Relaxed structures from a DFT study of one Al atom on free-standing monolayer h-BN with a 21.8° tilt boundary of pentagons and heptagons, with N-N bonds

They can include metastable forms and reference structures, such as a clean host or a free molecule. Learned potentials proposed many of the starting structures, and made any amorphous part.

A slab (1 Al, 48 B and 48 N atoms, net moment 1 μB), relaxed in r2SCAN+rVV10:
97
Lattice="13.253 0 0 0 19.338 0 0 0 14" pbc="T T F"
N 2.369 8.495 4.799
N 8.998 8.494 4.804
N 2.368 10.846 4.806
N 8.998 10.846 4.818
B 0.97 8.841 4.866
B 7.6 8.841 4.864
B 3.201 9.67 4.858
B 9.829 9.67 4.87
B 0.97 10.5 4.871
B 7.6 10.5 4.872
N 4.643 9.67 5.084
N 11.27 9.67 5.099
B 2.854 7.252 5.233
B 9.482 7.251 5.239
N 6.602 7.878 5.179
N 13.228 7.878 5.189
B 5.192 8.263 5.214
B 11.819 8.263 5.227
B 5.192 11.076 5.221
B 11.818 11.076 5.238
N 6.602 11.461 5.193
N 13.227 11.461 5.199
B 2.854 12.087 5.242
B 9.482 12.087 5.261
N 4.282 7.121 5.395
N 10.909 7.119 5.408
N 4.282 12.218 5.404
N 10.909 12.219 5.429
N 1.879 6.229 5.519
N 8.508 6.226 5.519
B 0.459 6.526 5.48
B 7.086 6.525 5.471
B 0.458 12.813 5.493
B 7.086 12.812 5.492
N 1.879 13.11 5.53
N 8.508 13.11 5.546
B 4.746 5.782 5.692
B 11.373 5.78 5.707
B 4.746 13.557 5.702
B 11.373 13.556 5.732
N 6.152 5.471 5.752
N 12.778 5.469 5.767
N 6.152 13.867 5.769
N 12.778 13.868 5.787
N 3.795 4.719 5.931
N 10.423 4.714 5.95
B 2.36 4.921 5.866
B 8.986 4.918 5.872
B 2.359 14.418 5.874
B 8.986 14.417 5.902
N 3.794 14.621 5.938
B 6.62 4.129 6.042
N 10.423 14.621 5.982
N 1.405 3.854 6.104
N 8.033 3.851 6.101
B 13.248 4.131 6.06
B 6.62 15.208 6.061
B 13.248 15.207 6.078
N 1.405 15.485 6.113
N 8.033 15.484 6.13
N 5.688 3.058 6.287
N 12.316 3.054 6.325
B 4.276 3.403 6.253
B 10.901 3.402 6.288
B 4.276 15.937 6.259
B 10.901 15.933 6.322
N 5.687 16.281 6.297
N 12.316 16.282 6.349
B 1.878 2.52 6.378
B 8.499 2.518 6.391
B 1.877 16.82 6.382
B 8.499 16.818 6.42
N 0.967 1.362 6.474
N 7.59 1.361 6.474
B 6.181 1.683 6.485
B 12.823 1.692 6.542
N 3.301 2.393 6.525
N 3.3 16.948 6.526
B 6.181 17.656 6.494
N 0.966 17.978 6.476
N 7.59 17.976 6.489
B 8.155 0 6.627
N 9.926 2.393 6.565
N 9.926 16.942 6.605
B 12.823 17.646 6.554
B 1.535 0.001 6.656
N 5.164 0.715 6.717
N 5.164 18.626 6.717
B 3.792 1.107 6.768
B 10.405 1.111 6.842
B 3.792 18.234 6.767
N 2.929 0.001 6.902
N 9.546 0.001 6.885
N 11.799 0.721 6.867
B 10.404 18.227 6.868
N 11.801 18.618 6.883
Al 12.081 19.329 9.201

A slab (1 Al, 48 B and 48 N atoms, net moment 1 μB), relaxed in r2SCAN+rVV10:
97
Lattice="13.253 0 0 0 19.338 0 0 0 14" pbc="T T F"
Al 0.522 18.309 4.936
N 2.942 0.019 6.783
B 1.508 0.046 6.922
N 9.56 0.014 6.894
B 3.795 1.121 6.996
B 10.419 18.242 6.981
B 3.793 18.251 6.965
N 11.81 18.637 7.002
N 5.17 0.727 7.092
N 11.799 0.732 7.09
B 10.424 1.118 7.066
N 5.168 18.638 7.075
B 8.165 0.012 7.179
N 3.305 16.949 7.197
N 9.933 16.955 7.239
N 0.965 17.965 7.214
N 0.97 1.394 7.31
B 12.822 1.704 7.339
N 3.306 2.409 7.268
N 9.932 2.396 7.35
B 12.802 17.643 7.296
B 6.183 17.669 7.307
N 7.597 17.989 7.321
N 7.598 1.366 7.371
B 6.185 1.689 7.355
B 1.879 2.536 7.44
B 1.888 16.808 7.363
B 8.504 16.83 7.406
B 8.505 2.524 7.491
B 4.279 15.945 7.511
N 5.691 16.29 7.494
N 12.311 16.288 7.544
N 5.693 3.063 7.568
N 12.317 3.067 7.585
B 4.278 3.408 7.589
B 10.907 3.407 7.633
B 10.899 15.945 7.555
N 1.409 15.493 7.696
N 8.036 15.497 7.702
N 1.411 3.863 7.77
N 8.036 3.855 7.788
B -0.001 4.137 7.836
B 6.623 4.133 7.834
B 6.622 15.219 7.753
B 13.249 15.216 7.777
N 3.799 4.72 7.94
B 2.364 14.425 7.937
B 8.985 14.43 7.95
N 3.797 14.632 7.855
N 10.421 14.634 7.889
N 10.425 4.72 7.966
B 2.363 4.926 8.013
B 8.989 4.922 8.031
N 6.154 13.879 8.049
N 6.155 5.474 8.126
N 12.782 5.476 8.137
B 4.748 13.568 8.11
B 11.374 13.57 8.137
N 12.78 13.88 8.074
B 4.749 5.785 8.183
B 11.376 5.786 8.2
B 7.086 12.825 8.344
N 1.883 13.123 8.303
N 8.507 13.123 8.303
N 1.884 6.234 8.369
N 8.509 6.232 8.374
B 0.463 6.533 8.413
B 7.088 6.531 8.409
N 4.285 12.232 8.42
N 10.911 12.233 8.438
B 0.462 12.824 8.356
N 4.285 7.127 8.475
N 10.912 7.128 8.487
B 2.858 7.26 8.642
B 9.483 7.26 8.648
B 5.195 8.272 8.646
B 5.194 11.088 8.615
B 11.82 11.089 8.629
N 6.603 11.475 8.646
B 2.858 12.1 8.59
B 9.482 12.101 8.597
N 6.604 7.887 8.686
N 13.231 7.889 8.695
B 11.822 8.273 8.657
N 13.231 11.474 8.658
N 4.646 9.682 8.762
N 11.272 9.683 8.773
B 0.976 8.854 9.002
B 7.599 8.854 8.995
B 3.206 9.684 8.991
B 9.83 9.684 8.995
B 0.975 10.514 8.983
B 7.599 10.514 8.976
N 2.374 10.861 9.036
N 8.997 10.861 9.036
N 2.374 8.509 9.064
N 8.998 8.509 9.064

A slab (48 B and 48 N atoms), relaxed in r2SCAN+rVV10:
96
Lattice="13.253 0 0 0 19.338 0 0 0 14" pbc="T T F"
N 2.369 10.841 5.941
N 8.995 10.841 5.941
N 2.369 8.49 5.961
N 8.995 8.49 5.963
B 0.97 8.836 6.018
B 7.596 8.836 6.022
B 3.2 9.666 6.009
B 9.826 9.666 6.008
B 0.97 10.495 6.004
B 7.596 10.495 6.007
N 4.641 9.667 6.239
N 11.267 9.667 6.236
N 13.227 7.878 6.349
N 6.6 11.458 6.326
N 13.227 11.459 6.321
B 2.853 7.252 6.41
B 9.479 7.252 6.412
N 6.6 7.878 6.355
B 5.19 8.263 6.385
B 11.817 8.262 6.381
B 5.19 11.074 6.364
B 11.817 11.074 6.36
B 2.853 12.085 6.374
B 9.479 12.085 6.373
N 4.28 12.216 6.542
N 10.907 12.217 6.538
N 4.28 7.122 6.578
N 10.907 7.122 6.576
B 0.457 12.812 6.611
B 7.084 12.811 6.615
N 1.878 6.231 6.701
N 8.505 6.231 6.706
B 0.457 6.528 6.653
B 7.084 6.529 6.659
N 1.879 13.11 6.654
N 8.505 13.109 6.656
B 4.745 13.555 6.838
B 11.371 13.556 6.833
N 6.15 5.475 6.949
N 12.777 5.474 6.942
B 4.745 5.785 6.884
B 11.371 5.785 6.881
N 6.15 13.866 6.9
N 12.777 13.867 6.893
B 2.358 14.418 7.005
B 8.984 14.418 7.006
N 3.794 4.722 7.127
N 10.42 4.722 7.128
B 2.358 4.923 7.055
B 8.984 4.924 7.059
N 3.794 14.62 7.077
N 10.42 14.62 7.074
B 6.619 4.134 7.239
B 13.245 4.133 7.232
B 6.619 15.207 7.191
B 13.245 15.208 7.184
N 1.404 15.484 7.242
N 8.031 15.484 7.246
N 1.404 3.857 7.29
N 8.031 3.858 7.297
B 4.275 3.405 7.448
B 10.901 3.405 7.447
B 4.275 15.934 7.403
B 10.902 15.935 7.399
N 5.687 16.28 7.439
N 12.314 16.281 7.432
N 5.687 3.059 7.48
N 12.314 3.059 7.475
B 1.874 16.817 7.531
B 8.5 16.817 7.534
B 1.874 2.521 7.567
B 8.501 2.522 7.572
B 6.182 17.655 7.642
B 12.809 17.655 7.636
N 0.965 17.977 7.631
N 7.592 17.977 7.636
N 0.965 1.361 7.651
N 7.592 1.361 7.657
B 6.182 1.682 7.667
B 12.809 1.682 7.662
N 3.299 2.395 7.718
N 9.926 2.395 7.72
N 3.299 16.943 7.68
N 9.926 16.943 7.679
B 1.534 -0.002 7.797
B 8.161 -0.001 7.801
N 5.164 0.712 7.89
N 11.791 0.712 7.885
B 3.791 1.104 7.94
B 10.418 1.104 7.939
B 3.791 18.23 7.921
B 10.418 18.23 7.919
N 5.164 18.622 7.878
N 11.791 18.622 7.872
N 2.928 19.335 8.059
N 9.556 19.335 8.059
